Relaxed structures: Fm-3m MgS(100) on F-43m BeSe(100)

2 cells of MgS(100) on 2 of BeSe(100), with [010] along [001]; the film is strained by −0.5% and −0.5% in the plane and +0.5% along its normal. The learned potential PET-MAD placed the film on the substrate, for up to three pairs of terminations. DFT then relaxed up to 6 Å on each side of the interface, with the rest of the substrate held and the rest of the film rigid, and the same atoms of each slab alone.

The interface (14 Be, 14 Mg, 14 S and 14 Se atoms), relaxed in r2SCAN+rVV10:
56
Lattice="3.6455 3.6455 0 -3.6455 3.6455 0 0 0 48" pbc="T T F"
Be -1.81 5.47 7.023
Se -1.821 3.479 7.098
Se 1.823 3.814 7.098
Be -3.644 3.646 8.434
Be 0.001 3.641 8.436
Se 0.007 1.82 9.743
Se -0.006 5.467 9.74
Be -1.823 1.823 11.019
Be 1.823 1.823 11.029
Se -1.823 3.646 12.303
Se 1.823 3.646 12.303
Be 0 0 13.592
Be 0 3.646 13.592
Se 0 1.823 14.881
Se 0 5.468 14.881
Be -1.823 1.823 16.169
Be 1.823 1.823 16.169
Se -1.823 3.646 17.458
Se 1.823 3.646 17.458
Be 0 3.656 18.739
Be 0 7.282 18.737
Se 0 1.82 20.005
Se 0 5.472 20.041
Be -1.782 1.834 21.31
Be 1.782 1.835 21.31
Se -1.895 3.64 22.603
Se 1.896 3.64 22.603
Be 0 4.114 23.378
S 0.001 5.143 25.213
Mg -1.934 3.391 25.324
Mg 1.935 3.391 25.323
S 0.001 1.637 25.388
Mg 0 1.578 27.889
S -1.852 3.367 27.925
S 1.853 3.367 27.924
Mg 0 5.15 27.947
S 0 1.546 30.527
Mg -1.822 3.368 30.527
Mg 1.823 3.368 30.527
S 0 5.191 30.527
Mg 0 1.546 33.13
S -1.822 3.368 33.13
S 1.823 3.368 33.13
Mg 0 5.191 33.13
S 0 1.546 35.733
Mg -1.822 3.368 35.733
Mg 1.823 3.368 35.733
S 0 5.191 35.733
S -1.823 3.365 38.304
S 1.823 3.365 38.304
Mg 0 1.544 38.386
Mg 0 5.19 38.386
Mg -1.825 3.367 40.818
Mg 1.82 3.367 40.818
S -0.001 1.542 41.003
S -0.001 5.187 41.003

The strained slab of Fm-3m MgS(100) alone (14 Mg and 14 S atoms), relaxed in r2SCAN+rVV10:
28
Lattice="3.6455 3.6455 0 -3.6455 3.6455 0 0 0 28.8" pbc="T T F"
S 0.001 1.547 6.516
S 0.001 5.192 6.516
Mg -1.822 3.37 6.704
Mg 1.823 3.37 6.704
Mg 0.001 1.547 9.148
Mg 0.001 5.193 9.148
S -1.822 3.37 9.213
S 1.824 3.37 9.213
S 0.002 1.548 11.797
Mg -1.821 3.371 11.797
Mg 1.824 3.371 11.797
S 0.002 5.194 11.797
Mg 0.002 1.548 14.4
S -1.821 3.371 14.4
S 1.824 3.371 14.4
Mg 0.002 5.194 14.4
S 0.002 1.548 17.003
Mg -1.821 3.371 17.003
Mg 1.824 3.371 17.003
S 0.002 5.194 17.003
S -1.822 3.368 19.574
S 1.824 3.368 19.574
Mg 0.001 1.547 19.655
Mg 0.001 5.193 19.655
Mg -1.824 3.37 22.087
Mg 1.821 3.37 22.087
S 0 1.545 22.273
S 0 5.19 22.273

The interface (14 Be, 14 Mg, 14 S and 14 Se atoms), relaxed in r2SCAN+rVV10:
56
Lattice="3.6455 3.6455 0 -3.6455 3.6455 0 0 0 50.4" pbc="T T F"
Se -1.826 3.645 6.798
Be -3.177 3.644 8.346
Be -0.479 3.645 8.348
Se 0.001 1.821 9.503
Se -0.004 5.468 9.504
Be 1.821 1.847 10.804
Be 1.821 5.441 10.799
Se -1.822 3.642 12.071
Se 1.824 3.645 12.094
Be 0 0 13.361
Be 0 3.646 13.361
Se 0 1.823 14.65
Se 0 5.468 14.65
Be -1.823 1.823 15.939
Be 1.823 1.823 15.939
Se -1.823 3.646 17.228
Se 1.823 3.646 17.228
Be 0 0 18.517
Be 0 3.646 18.517
Se 0.002 1.823 19.802
Se 0.001 5.468 19.787
Be -1.8 5.469 21.072
Be 1.803 5.468 21.07
Se -1.821 3.645 22.37
Se 1.825 3.647 22.37
Be 0.002 0.438 23.542
Be 0.002 3.209 23.542
Se 0.022 1.824 25.045
S -1.872 3.656 27.949
S 1.773 3.658 27.949
Mg -0.051 1.834 28.099
Mg -0.051 5.48 28.149
S -0.049 1.834 30.628
Mg -1.872 3.657 30.571
Mg 1.773 3.657 30.57
S -0.05 5.48 30.64
Mg -0.05 1.834 33.219
S -1.873 3.656 33.219
S 1.773 3.656 33.219
Mg -0.05 5.479 33.219
S -0.05 1.834 35.822
Mg -1.873 3.656 35.822
Mg 1.773 3.656 35.822
S -0.05 5.479 35.822
Mg -0.05 1.834 38.426
S -1.873 3.656 38.426
S 1.773 3.656 38.426
Mg -0.05 5.479 38.426
S -0.051 1.831 40.996
S -0.051 5.476 40.996
Mg -1.873 3.655 41.078
Mg 1.772 3.655 41.078
Mg -0.053 1.832 43.51
Mg -0.053 5.478 43.51
S -1.874 3.652 43.695
S 1.771 3.652 43.695
